Relaxed structures: Pnma La2TiO5(001) on P-6m2 InSe(0001)

2 cells of La2TiO5(001) on 6 of InSe(0001), with [010] along [11-20]; the film is strained by +2.7% and −4.9% in the plane and +1.1% along its normal. The learned potential PET-MAD placed the film on the substrate, for up to three pairs of terminations. DFT then relaxed up to 6 Å on each side of the interface, with the rest of the substrate held and the rest of the film rigid, and the same atoms of each slab alone.

The interface (48 In, 32 La, 80 O, 48 Se and 16 Ti atoms), relaxed in r2SCAN+rVV10:
224
Lattice="4.026 0 0 0 20.9196 0 0 0 71.68" pbc="T T F"
Se 0.005 0.007 7.155
Se 2.018 3.493 7.155
Se 0.005 6.98 7.155
Se 2.018 10.467 7.155
Se 0.005 13.953 7.155
Se 2.018 17.44 7.155
In 0.005 2.331 8.427
In 2.018 5.817 8.427
In 0.005 9.304 8.427
In 2.018 12.79 8.427
In 0.005 16.277 8.427
In 2.018 19.764 8.427
In 0 2.324 11.216
In 2.013 5.811 11.216
In 0 9.298 11.216
In 2.013 12.784 11.216
In 0 16.271 11.216
In 2.013 19.757 11.216
Se 0 0 12.484
Se 2.013 3.487 12.484
Se 0 6.973 12.484
Se 2.013 10.46 12.484
Se 0 13.946 12.484
Se 2.013 17.433 12.484
Se 2.013 1.162 15.606
Se 0 4.649 15.606
Se 2.013 8.135 15.606
Se 0 11.622 15.606
Se 2.013 15.109 15.606
Se 0 18.595 15.606
In 0 0 16.874
In 2.013 3.487 16.874
In 0 6.973 16.874
In 2.013 10.46 16.874
In 0 13.946 16.874
In 2.013 17.433 16.874
In 0 0 19.661
In 2.013 3.487 19.661
In 0 6.973 19.661
In 2.013 10.46 19.661
In 0 13.946 19.661
In 2.013 17.433 19.661
Se 2.013 1.162 20.929
Se 0 4.649 20.929
Se 2.013 8.135 20.929
Se 0 11.622 20.929
Se 2.013 15.109 20.929
Se 0 18.595 20.929
Se 0 0 24.051
Se 2.013 3.487 24.051
Se 0 6.973 24.051
Se 2.013 10.46 24.051
Se 0 13.946 24.051
Se 2.013 17.433 24.051
In 0 2.324 25.319
In 2.013 5.811 25.319
In 0 9.298 25.319
In 2.013 12.784 25.319
In 0 16.271 25.319
In 2.013 19.757 25.319
In 0 2.324 28.107
In 2.013 5.811 28.107
In 0 9.298 28.107
In 2.013 12.784 28.107
In 0 16.271 28.107
In 2.013 19.757 28.107
Se 0 0 29.375
Se 2.013 3.487 29.375
Se 0 6.973 29.375
Se 2.013 10.46 29.375
Se 0 13.946 29.375
Se 2.013 17.433 29.375
Se 2.013 1.162 32.496
Se 0 4.649 32.496
Se 2.013 8.135 32.496
Se 0 11.622 32.496
Se 2.013 15.109 32.496
Se 0 18.595 32.496
In 4.024 6.97 33.745
In 2.015 17.428 33.74
In 0.003 0.007 33.761
In 2.013 3.489 33.775
In 2.01 10.466 33.766
In 0 13.948 33.774
In 0.037 0.062 36.545
In 3.979 6.915 36.524
In 2.065 17.365 36.513
In 2.027 3.476 36.574
In 1.981 10.517 36.555
In 4.018 13.936 36.574
Se 0.055 18.587 37.732
Se 0.008 4.642 37.848
Se 1.963 8.131 37.758
Se 2.051 1.16 37.862
Se 3.993 11.621 37.864
Se 2.01 15.1 37.85
La 3.224 9.367 40.716
La 3.075 19.826 40.735
O 1.064 0.037 40.781
O 1.208 10.501 40.764
O 3.181 8.039 42.285
O 3.119 18.494 42.3
O 3.095 0.518 42.482
Ti 1.077 0.868 42.547
O 3.209 10.975 42.468
Ti 1.19 11.328 42.533
O 1.099 2.608 42.835
O 1.176 13.068 42.822
La 3.138 3.976 43.705
La 3.163 14.435 43.703
O 1.124 5.126 43.938
O 1.15 15.583 43.937
O 1.183 10.457 44.152
O 1.095 20.912 44.162
La 3.187 8.973 44.387
La 3.118 19.429 44.4
O 1.171 7.916 45.224
O 1.109 18.373 45.233
O 3.136 5.788 45.502
Ti 1.211 6.159 45.479
O 3.163 16.246 45.501
Ti 1.08 16.615 45.48
O 3.142 2.776 45.661
O 3.161 13.235 45.659
La 1.13 1.354 46.191
La 1.147 11.812 46.189
O 3.159 10.431 46.496
O 3.143 20.893 46.498
O 1.138 5.714 47.288
O 1.138 16.174 47.288
La 3.151 4.253 47.595
La 3.151 14.713 47.595
O 1.139 2.921 48.046
O 1.139 13.381 48.046
O 1.137 0.018 48.316
O 1.137 10.478 48.316
Ti 3.152 10.076 48.35
Ti 3.152 20.536 48.35
O 3.151 8.427 48.912
O 3.151 18.887 48.912
La 1.137 7.066 49.377
La 1.137 17.526 49.377
O 3.151 5.767 49.542
O 3.151 16.227 49.542
O 3.151 0.538 49.983
O 3.151 10.998 49.983
La 1.138 1.837 50.148
La 1.138 12.297 50.148
O 3.151 3.198 50.616
O 3.151 13.657 50.616
Ti 3.154 4.846 51.177
O 1.138 5.247 51.215
Ti 3.154 15.306 51.177
O 1.138 15.707 51.215
O 1.141 8.144 51.479
O 1.141 18.604 51.479
La 3.152 9.482 51.927
La 3.152 19.941 51.927
O 1.138 0.479 52.233
O 1.138 10.939 52.233
O 3.151 5.128 53.039
O 3.151 15.587 53.039
La 1.139 6.588 53.343
La 1.139 17.048 53.343
O 3.151 7.923 53.79
O 3.151 18.383 53.79
O 3.151 0.365 54.056
Ti 1.137 0.769 54.091
O 3.151 10.825 54.056
Ti 1.137 11.229 54.091
O 1.139 2.424 54.636
O 1.139 12.884 54.636
La 3.153 3.778 55.13
La 3.153 14.238 55.13
O 1.139 5.08 55.294
O 1.139 15.54 55.294
O 1.138 10.316 55.734
O 1.138 20.776 55.734
La 3.152 9.011 55.894
La 3.152 19.471 55.894
O 1.139 7.653 56.376
O 1.139 18.113 56.376
Ti 1.136 6.001 56.93
Ti 1.136 16.461 56.93
O 3.151 5.597 56.964
O 3.151 16.057 56.964
O 3.149 2.697 57.236
O 3.149 13.157 57.236
La 1.138 1.357 57.686
La 1.138 11.817 57.686
O 3.151 10.359 57.99
O 3.151 20.819 57.99
O 1.139 5.621 58.774
O 1.139 16.081 58.774
La 3.151 4.248 59.099
La 3.151 14.708 59.099
O 1.138 2.799 59.634
O 1.138 13.259 59.634
Ti 3.162 9.912 59.784
O 1.136 10.267 59.771
Ti 3.162 20.372 59.784
O 1.136 20.727 59.771
O 3.152 8.152 59.982
O 3.152 18.611 59.982
La 1.138 7.147 60.871
La 1.138 17.607 60.871
O 3.156 5.646 61.099
O 3.156 16.106 61.099
O 3.15 0.471 61.327
O 3.15 10.931 61.327
La 1.138 1.598 61.602
La 1.138 12.058 61.602
O 3.152 3.048 62.357
O 3.152 13.508 62.357
Ti 3.145 4.765 62.7
Ti 3.145 15.224 62.7
O 1.145 5.124 62.798
O 1.145 15.583 62.798
O 1.121 8.037 62.976
O 1.121 18.497 62.976
O 3.158 5.627 64.472
La 1.144 6.68 64.547
O 3.158 16.086 64.472
La 1.144 17.14 64.547

The strained slab of Pnma La2TiO5(001) alone (32 La, 80 O and 16 Ti atoms), relaxed in r2SCAN+rVV10:
128
Lattice="4.026 0 0 0 20.9196 0 0 0 38.4" pbc="T T F"
O 1.135 0.039 7.334
La 3.163 9.398 7.28
O 1.155 10.501 7.334
La 3.146 19.857 7.281
O 3.157 8.053 8.835
O 3.147 18.511 8.836
O 3.155 0.507 9.03
O 3.182 10.968 9.03
Ti 1.116 0.861 9.107
Ti 1.118 11.321 9.107
O 1.135 2.594 9.416
O 1.149 13.055 9.417
La 3.153 3.968 10.273
La 3.16 14.429 10.273
O 1.137 5.118 10.493
O 1.15 15.579 10.494
O 1.161 10.437 10.715
O 1.137 20.897 10.715
La 3.172 8.952 10.941
La 3.143 19.412 10.941
O 1.16 7.9 11.785
O 1.128 18.361 11.786
Ti 1.196 6.145 12.039
Ti 1.09 16.606 12.04
O 3.146 5.774 12.061
O 3.169 16.235 12.062
O 3.155 2.764 12.225
O 3.16 13.224 12.225
La 1.142 1.338 12.75
La 1.148 11.798 12.75
O 3.16 10.418 13.056
O 3.155 20.878 13.056
O 1.144 5.703 13.847
O 1.144 16.163 13.847
La 3.157 4.242 14.154
La 3.157 14.702 14.154
O 1.145 2.91 14.605
O 1.145 13.37 14.605
O 1.144 0.007 14.875
Ti 3.159 10.065 14.91
O 1.144 10.467 14.875
Ti 3.159 20.525 14.91
O 3.157 8.417 15.471
O 3.157 18.876 15.471
La 1.143 7.055 15.936
La 1.143 17.515 15.936
O 3.157 5.756 16.101
O 3.157 16.216 16.101
O 3.157 0.527 16.542
O 3.157 10.987 16.542
La 1.144 1.827 16.707
La 1.144 12.287 16.707
O 3.157 3.187 17.175
O 3.157 13.647 17.175
Ti 3.16 4.835 17.736
Ti 3.16 15.295 17.736
O 1.145 5.237 17.774
O 1.145 15.696 17.774
O 1.147 8.133 18.038
O 1.147 18.593 18.038
La 3.158 9.471 18.486
La 3.158 19.93 18.486
O 1.144 0.469 18.792
O 1.144 10.928 18.792
O 3.158 5.117 19.598
O 3.158 15.576 19.598
La 1.145 6.577 19.902
La 1.145 17.037 19.902
O 3.158 7.912 20.349
O 3.158 18.372 20.349
O 3.158 0.355 20.615
O 3.158 10.814 20.615
Ti 1.144 0.758 20.65
Ti 1.144 11.218 20.65
O 1.145 2.413 21.195
O 1.145 12.873 21.195
La 3.159 3.768 21.689
La 3.159 14.227 21.689
O 1.145 5.069 21.853
O 1.145 15.529 21.853
O 1.144 10.305 22.293
O 1.144 20.765 22.293
La 3.158 9 22.453
La 3.158 19.46 22.453
O 1.145 7.642 22.936
O 1.145 18.102 22.936
O 3.158 5.586 23.523
Ti 1.142 5.99 23.489
O 3.158 16.046 23.523
Ti 1.142 16.45 23.489
O 3.155 2.686 23.795
O 3.155 13.146 23.795
La 1.144 1.346 24.245
La 1.144 11.806 24.245
O 3.157 10.348 24.549
O 3.157 20.808 24.549
O 1.145 5.61 25.333
O 1.145 16.07 25.333
La 3.157 4.237 25.658
La 3.157 14.697 25.658
O 1.144 2.788 26.193
O 1.144 13.248 26.193
Ti 3.169 9.901 26.343
O 1.142 10.256 26.33
Ti 3.169 20.361 26.343
O 1.142 20.716 26.33
O 3.158 8.141 26.541
O 3.158 18.601 26.541
La 1.144 7.136 27.43
La 1.144 17.596 27.43
O 3.162 5.636 27.658
O 3.162 16.096 27.658
O 3.156 0.46 27.886
O 3.156 10.92 27.886
La 1.144 1.588 28.161
La 1.144 12.047 28.161
O 3.158 3.037 28.916
O 3.158 13.497 28.916
Ti 3.151 4.754 29.259
Ti 3.151 15.214 29.259
O 1.151 5.113 29.357
O 1.151 15.573 29.357
O 1.127 8.026 29.535
O 1.127 18.486 29.535
O 3.164 5.616 31.031
O 3.164 16.076 31.031
La 1.151 6.669 31.106
La 1.151 17.129 31.106

The interface (48 In, 32 La, 80 O, 48 Se and 16 Ti atoms), relaxed in r2SCAN+rVV10:
224
Lattice="4.026 0 0 0 20.9196 0 0 0 69.12" pbc="T T F"
Se 0.005 0.007 7.009
Se 2.018 3.493 7.009
Se 0.005 6.98 7.009
Se 2.018 10.467 7.009
Se 0.005 13.953 7.009
Se 2.018 17.44 7.009
In 0.005 2.331 8.281
In 2.018 5.817 8.281
In 0.005 9.304 8.281
In 2.018 12.79 8.281
In 0.005 16.277 8.281
In 2.018 19.764 8.281
In 0 2.324 11.07
In 2.013 5.811 11.07
In 0 9.298 11.07
In 2.013 12.784 11.07
In 0 16.271 11.07
In 2.013 19.757 11.07
Se 0 0 12.338
Se 2.013 3.487 12.338
Se 0 6.973 12.338
Se 2.013 10.46 12.338
Se 0 13.946 12.338
Se 2.013 17.433 12.338
Se 2.013 1.162 15.459
Se 0 4.649 15.459
Se 2.013 8.135 15.459
Se 0 11.622 15.459
Se 2.013 15.109 15.459
Se 0 18.595 15.459
In 0 0 16.728
In 2.013 3.487 16.728
In 0 6.973 16.728
In 2.013 10.46 16.728
In 0 13.946 16.728
In 2.013 17.433 16.728
In 0 0 19.515
In 2.013 3.487 19.515
In 0 6.973 19.515
In 2.013 10.46 19.515
In 0 13.946 19.515
In 2.013 17.433 19.515
Se 2.013 1.162 20.783
Se 0 4.649 20.783
Se 2.013 8.135 20.783
Se 0 11.622 20.783
Se 2.013 15.109 20.783
Se 0 18.595 20.783
Se 0 0 23.905
Se 2.013 3.487 23.905
Se 0 6.973 23.905
Se 2.013 10.46 23.905
Se 0 13.946 23.905
Se 2.013 17.433 23.905
In 0 2.324 25.173
In 2.013 5.811 25.173
In 0 9.298 25.173
In 2.013 12.784 25.173
In 0 16.271 25.173
In 2.013 19.757 25.173
In 0 2.324 27.961
In 2.013 5.811 27.961
In 0 9.298 27.961
In 2.013 12.784 27.961
In 0 16.271 27.961
In 2.013 19.757 27.961
Se 0 0 29.228
Se 2.013 3.487 29.228
Se 0 6.973 29.228
Se 2.013 10.46 29.228
Se 0 13.946 29.228
Se 2.013 17.433 29.228
Se 2.013 1.162 32.35
Se 0 4.649 32.35
Se 2.013 8.135 32.35
Se 0 11.622 32.35
Se 2.013 15.109 32.35
Se 0 18.595 32.35
In 0.001 6.973 33.621
In 2.013 10.453 33.575
In 0 13.959 33.625
In 2.013 17.438 33.648
In 0 20.905 33.562
In 2.013 3.509 33.657
In 2.017 10.364 36.318
In 4.023 20.797 36.313
In 0.007 6.948 36.417
In 4.025 14.05 36.421
In 2.014 3.558 36.481
In 2.005 17.366 36.471
Se 0.004 11.609 37.449
Se 2.01 1.108 37.523
Se 2.021 8.135 37.689
Se 4.018 18.563 37.74
Se 0.001 4.664 37.778
Se 2.012 15.09 37.79
O 2.016 2.994 40.097
La 4.019 1.603 40.316
O 2.041 13.21 40.269
La 0.035 11.879 40.616
O 1.974 18.065 40.581
O 1.93 7.027 40.748
Ti 0.137 17.785 40.808
O 2.024 0.307 40.923
O 2.031 10.471 40.853
Ti 0.091 7.044 41.136
O 0.044 16.073 41.067
La 2.046 14.815 41.881
La 2.009 4.16 42.098
O 4.019 5.575 42.059
O 4.016 2.806 42.291
O 0.033 13.605 42.4
O 0.011 8.177 42.494
O 0.022 18.493 42.46
La 2.046 19.96 42.75
La 2.017 9.589 42.869
O 0 10.89 43.119
O 0.044 0.145 43.59
Ti 0.128 1.883 43.94
O 1.994 2.294 43.944
Ti 3.9 12.52 43.888
O 2.048 12.736 43.948
O 2.03 15.8 44.147
O 2.015 5.324 44.258
La 0.002 6.641 44.613
La 0.013 17.156 44.647
O 2.019 8.154 44.92
O 2.026 18.585 44.929
O 0.008 2.343 45.729
O 0.008 12.803 45.729
La 2.021 3.804 46.036
La 2.021 14.264 46.036
O 0.009 5.136 46.487
O 0.009 15.596 46.487
O 0.007 8.04 46.757
Ti 2.022 8.441 46.792
O 0.007 18.5 46.757
Ti 2.022 18.901 46.792
O 2.021 10.09 47.353
O 2.021 20.55 47.353
La 0.007 0.992 47.818
La 0.007 11.452 47.818
O 2.021 2.291 47.983
O 2.021 12.751 47.983
O 2.021 7.519 48.424
O 2.021 17.979 48.424
La 0.008 6.22 48.589
La 0.008 16.68 48.589
O 2.021 4.86 49.057
O 2.021 15.32 49.057
Ti 2.024 3.212 49.618
Ti 2.024 13.672 49.618
O 0.008 2.81 49.656
O 0.008 13.27 49.656
O 0.011 10.373 49.92
O 0.011 20.833 49.92
La 2.022 9.036 50.368
La 2.022 19.496 50.368
O 0.008 7.578 50.674
O 0.008 18.038 50.674
O 2.022 2.93 51.48
O 2.022 13.39 51.48
La 0.009 1.47 51.784
La 0.009 11.93 51.784
O 2.021 0.135 52.231
O 2.021 10.594 52.231
Ti 0.007 7.288 52.532
O 2.022 7.692 52.497
Ti 0.007 17.748 52.532
O 2.022 18.152 52.497
O 0.009 5.634 53.077
O 0.009 16.093 53.077
La 2.023 4.279 53.571
La 2.023 14.739 53.571
O 0.009 2.978 53.736
O 0.009 13.438 53.736
O 0.008 8.201 54.175
O 0.008 18.661 54.175
La 2.022 9.507 54.335
La 2.022 19.966 54.335
O 0.009 0.405 54.818
O 0.009 10.864 54.818
Ti 0.006 2.057 55.371
O 2.022 2.461 55.405
Ti 0.006 12.517 55.371
O 2.022 12.92 55.405
O 2.019 5.361 55.677
O 2.019 15.82 55.677
La 0.008 6.7 56.127
La 0.008 17.16 56.127
O 2.021 8.158 56.431
O 2.021 18.618 56.431
O 0.013 2.414 57.224
O 0.013 12.873 57.224
La 2.028 3.852 57.545
La 2.028 14.312 57.545
O 0.011 5.218 57.95
O 0.011 15.677 57.95
O 4.008 8.195 58.224
Ti 2.135 8.59 58.214
O 4.008 18.655 58.224
Ti 2.135 19.05 58.214
O 2.054 10.331 58.436
O 2.054 20.79 58.436
La 0.036 0.904 59.331
La 0.036 11.364 59.331
O 2.034 2.327 59.671
O 2.034 12.787 59.671
O 2.005 7.748 59.92
O 2.005 18.208 59.92
La 0.003 6.377 60.106
La 0.003 16.836 60.106
O 2.02 4.945 60.234
O 2.02 15.404 60.234
Ti 1.922 3.416 61.058
Ti 1.922 13.875 61.058
O 0.124 10.299 61.258
O 0.124 20.759 61.258
O 0.104 3.33 61.44
O 0.104 13.79 61.44
La 1.933 8.905 61.914
La 1.933 19.365 61.914
O 0.049 7.613 62.094
O 0.049 18.073 62.094

The strained slab of Pnma La2TiO5(001) alone (32 La, 80 O and 16 Ti atoms), relaxed in r2SCAN+rVV10:
128
Lattice="4.026 0 0 0 20.9196 0 0 0 35.84" pbc="T T F"
O 2.02 2.856 6.93
O 2.02 13.316 6.93
La 0.021 1.557 7.126
La 0.021 12.016 7.126
O 1.946 7.141 7.52
O 1.946 17.601 7.52
O 2.028 0.191 7.73
O 2.028 10.651 7.73
Ti 0.12 7.065 7.922
Ti 0.12 17.525 7.922
O 0.018 5.55 8.774
O 0.018 16.01 8.774
La 2.026 4.116 8.904
La 2.026 14.576 8.904
O 0.005 2.76 9.096
O 0.005 13.219 9.096
O 0.032 8.163 9.306
O 0.032 18.622 9.306
La 2.052 9.579 9.675
La 2.052 20.038 9.676
O 0.046 0.151 10.528
O 0.046 10.611 10.528
Ti 0.115 1.894 10.788
O 2.007 2.269 10.765
Ti 0.115 12.354 10.788
O 2.007 12.729 10.765
O 2.024 5.279 11.058
O 2.024 15.738 11.058
La 0.011 6.645 11.448
La 0.011 17.104 11.448
O 2.026 8.096 11.761
O 2.026 18.556 11.761
O 0.01 2.335 12.568
O 0.01 12.795 12.568
La 2.023 3.796 12.876
La 2.023 14.256 12.876
O 0.011 5.128 13.326
O 0.011 15.588 13.326
O 0.01 8.031 13.596
Ti 2.025 8.433 13.631
O 0.01 18.491 13.596
Ti 2.025 18.893 13.631
O 2.023 10.082 14.192
O 2.023 20.541 14.192
La 0.009 0.983 14.657
La 0.009 11.443 14.657
O 2.023 2.283 14.823
O 2.023 12.742 14.823
O 2.023 7.511 15.264
O 2.023 17.971 15.264
La 0.01 6.212 15.429
La 0.01 16.672 15.429
O 2.023 4.852 15.896
O 2.023 15.311 15.896
O 0.011 2.802 16.495
Ti 2.026 3.204 16.458
O 0.011 13.262 16.495
Ti 2.026 13.663 16.458
O 0.013 10.365 16.759
O 0.013 20.825 16.759
La 2.024 9.027 17.207
La 2.024 19.487 17.207
O 0.01 7.57 17.513
O 0.01 18.029 17.513
O 2.024 2.922 18.319
O 2.024 13.382 18.319
La 0.011 1.461 18.624
La 0.011 11.921 18.624
O 2.023 0.126 19.071
O 2.023 10.586 19.071
O 2.024 7.684 19.336
O 2.024 18.144 19.336
Ti 0.009 7.28 19.372
Ti 0.009 17.74 19.372
O 0.011 5.625 19.916
O 0.011 16.085 19.916
La 2.025 4.271 20.41
La 2.025 14.73 20.41
O 0.011 2.97 20.575
O 0.011 13.429 20.575
O 0.01 8.193 21.014
O 0.01 18.653 21.014
La 2.024 9.498 21.174
La 2.024 19.958 21.174
O 0.011 0.396 21.657
O 0.011 10.856 21.657
Ti 0.008 2.048 22.21
O 2.024 2.452 22.244
Ti 0.008 12.508 22.21
O 2.024 12.912 22.244
O 2.021 5.352 22.517
O 2.021 15.812 22.517
La 0.01 6.692 22.966
La 0.01 17.152 22.966
O 2.023 8.15 23.27
O 2.023 18.61 23.27
O 0.016 2.405 24.063
O 0.016 12.865 24.063
La 2.03 3.844 24.385
La 2.03 14.303 24.385
O 0.013 5.209 24.789
O 0.013 15.669 24.789
O 4.01 8.187 25.064
Ti 2.137 8.582 25.054
O 4.01 18.647 25.064
Ti 2.137 19.041 25.054
O 2.057 10.322 25.275
O 2.057 20.782 25.275
La 0.038 0.895 26.171
La 0.038 11.355 26.171
O 2.037 2.318 26.511
O 2.037 12.778 26.511
O 2.007 7.739 26.76
O 2.007 18.199 26.76
La 0.005 6.368 26.945
La 0.005 16.828 26.945
O 2.022 4.936 27.073
O 2.022 15.396 27.073
Ti 1.924 3.407 27.897
Ti 1.924 13.867 27.897
O 0.126 10.29 28.097
O 0.126 20.75 28.097
O 0.106 3.322 28.28
O 0.106 13.782 28.28
La 1.935 8.897 28.753
La 1.935 19.357 28.753
O 0.051 7.604 28.933
O 0.051 18.064 28.933

The interface (48 In, 32 La, 80 O, 48 Se and 16 Ti atoms), relaxed in r2SCAN+rVV10:
224
Lattice="4.026 0 0 0 20.9196 0 0 0 71.68" pbc="T T F"
Se 0.005 0.007 7.078
Se 2.018 3.493 7.078
Se 0.005 6.98 7.078
Se 2.018 10.467 7.078
Se 0.005 13.953 7.078
Se 2.018 17.44 7.078
In 0.005 2.331 8.35
In 2.018 5.817 8.35
In 0.005 9.304 8.35
In 2.018 12.79 8.35
In 0.005 16.277 8.35
In 2.018 19.764 8.35
In 0 2.324 11.139
In 2.013 5.811 11.139
In 0 9.298 11.139
In 2.013 12.784 11.139
In 0 16.271 11.139
In 2.013 19.757 11.139
Se 0 0 12.407
Se 2.013 3.487 12.407
Se 0 6.973 12.407
Se 2.013 10.46 12.407
Se 0 13.946 12.407
Se 2.013 17.433 12.407
Se 2.013 1.162 15.529
Se 0 4.649 15.529
Se 2.013 8.135 15.529
Se 0 11.622 15.529
Se 2.013 15.109 15.529
Se 0 18.595 15.529
In 0 0 16.797
In 2.013 3.487 16.797
In 0 6.973 16.797
In 2.013 10.46 16.797
In 0 13.946 16.797
In 2.013 17.433 16.797
In 0 0 19.585
In 2.013 3.487 19.585
In 0 6.973 19.585
In 2.013 10.46 19.585
In 0 13.946 19.585
In 2.013 17.433 19.585
Se 2.013 1.162 20.853
Se 0 4.649 20.853
Se 2.013 8.135 20.853
Se 0 11.622 20.853
Se 2.013 15.109 20.853
Se 0 18.595 20.853
Se 0 0 23.974
Se 2.013 3.487 23.974
Se 0 6.973 23.974
Se 2.013 10.46 23.974
Se 0 13.946 23.974
Se 2.013 17.433 23.974
In 0 2.324 25.242
In 2.013 5.811 25.242
In 0 9.298 25.242
In 2.013 12.784 25.242
In 0 16.271 25.242
In 2.013 19.757 25.242
In 0 2.324 28.03
In 2.013 5.811 28.03
In 0 9.298 28.03
In 2.013 12.784 28.03
In 0 16.271 28.03
In 2.013 19.757 28.03
Se 0 0 29.298
Se 2.013 3.487 29.298
Se 0 6.973 29.298
Se 2.013 10.46 29.298
Se 0 13.946 29.298
Se 2.013 17.433 29.298
Se 2.013 1.162 32.419
Se 0 4.649 32.419
Se 2.013 8.135 32.419
Se 0 11.622 32.419
Se 2.013 15.109 32.419
Se 0 18.595 32.419
In 2.013 3.49 33.694
In 4.025 6.974 33.686
In 2.013 10.463 33.656
In 0 13.952 33.684
In 2.014 17.436 33.721
In 0 20.914 33.668
In 2.008 10.43 36.415
In 2.01 3.514 36.492
In 4.021 6.985 36.471
In 4.025 14.028 36.473
In 2.013 17.48 36.535
In 0.001 20.854 36.451
Se 2.014 1.147 37.731
Se 4.021 11.637 37.656
Se 4.023 4.664 37.766
Se 2.006 8.152 37.752
Se 2.012 15.13 37.775
Se 0.001 18.6 37.825
O 2.058 19.132 40.454
La 0.045 9.818 40.582
O 2.069 8.161 40.682
La 0.053 20.69 40.653
O 2.061 10.641 41.446
O 2.062 0.439 41.763
Ti 2.062 18.828 42.309
O 0.048 19.241 42.384
Ti 2.061 8.261 42.515
O 0.05 8.686 42.548
O 2.062 17.101 42.733
O 2.062 6.64 43.261
La 0.05 15.739 43.525
La 0.049 5.165 43.613
O 2.062 3.927 43.711
O 2.064 14.533 43.712
O 2.061 19.592 44.086
O 2.062 9.259 44.164
La 0.048 0.054 44.272
La 0.047 10.542 44.331
O 2.058 11.787 44.947
O 2.061 1.209 45.061
Ti 2.059 2.959 45.305
O 0.049 3.357 45.327
Ti 2.047 13.519 45.275
O 0.053 13.904 45.312
O 0.049 16.853 45.517
O 0.049 6.335 45.575
La 2.062 7.717 45.979
La 2.062 18.224 46.013
O 0.049 9.207 46.304
O 0.048 19.68 46.305
O 2.062 3.396 47.124
O 2.062 13.856 47.124
La 0.049 4.857 47.431
La 0.049 15.317 47.431
O 2.063 6.189 47.882
O 2.063 16.649 47.882
O 2.062 9.092 48.152
Ti 0.05 9.494 48.187
O 2.062 19.552 48.152
Ti 0.05 19.954 48.187
O 0.049 0.683 48.748
O 0.049 11.142 48.748
La 2.061 2.044 49.213
La 2.061 12.504 49.213
O 0.049 3.343 49.378
O 0.049 13.803 49.378
O 0.049 8.572 49.819
O 0.049 19.032 49.819
La 2.062 7.273 49.984
La 2.062 17.732 49.984
O 0.049 5.912 50.452
O 0.049 16.372 50.452
Ti 0.052 4.264 51.013
Ti 0.052 14.724 51.013
O 2.062 3.863 51.051
O 2.062 14.323 51.051
O 2.065 0.966 51.315
O 2.065 11.426 51.315
La 0.05 10.088 51.763
La 0.05 20.548 51.763
O 2.062 8.631 52.069
O 2.062 19.09 52.069
O 0.05 3.983 52.875
O 0.05 14.442 52.875
La 2.063 2.522 53.179
La 2.063 12.982 53.179
O 0.05 1.187 53.626
O 0.05 11.647 53.626
Ti 2.061 8.341 53.927
O 0.05 8.745 53.892
Ti 2.061 18.801 53.927
O 0.05 19.204 53.892
O 2.063 6.686 54.472
O 2.063 17.146 54.472
La 0.051 5.332 54.966
La 0.051 15.791 54.966
O 2.063 4.03 55.13
O 2.063 14.49 55.13
O 2.062 9.254 55.57
O 2.062 19.714 55.57
La 0.05 0.099 55.73
La 0.05 10.559 55.73
O 2.063 1.457 56.212
O 2.063 11.917 56.212
Ti 2.06 3.109 56.766
O 0.05 3.513 56.8
Ti 2.06 13.569 56.766
O 0.05 13.973 56.8
O 0.047 6.413 57.072
O 0.047 16.873 57.072
La 2.062 7.753 57.522
La 2.062 18.213 57.522
O 0.049 9.211 57.826
O 0.049 19.671 57.826
O 2.062 3.422 58.647
O 2.062 13.882 58.647
La 0.05 4.906 59.004
La 0.05 15.366 59.004
O 2.062 6.292 59.397
O 2.062 16.752 59.397
O 2.059 9.188 59.617
Ti 0.063 9.602 59.649
O 2.059 19.647 59.617
Ti 0.063 20.062 59.649
O 0.053 0.88 59.847
O 0.053 11.339 59.847
La 2.066 2.081 60.611
La 2.066 12.54 60.611
O 0.051 3.323 60.806
O 0.051 13.783 60.806
O 0.049 8.681 61.264
O 0.049 19.141 61.264
La 2.064 7.436 61.39
La 2.064 17.896 61.39
O 0.049 5.942 61.615
O 0.049 16.401 61.615
O 2.062 3.843 62.463
Ti 0.049 4.373 62.463
O 2.062 14.303 62.463
Ti 0.049 14.833 62.463
O 0.029 2.01 64.005
O 0.029 12.47 64.005
O 0.052 4.629 64.244
O 0.052 15.089 64.244
La 2.063 2.955 64.569
La 2.063 13.415 64.569
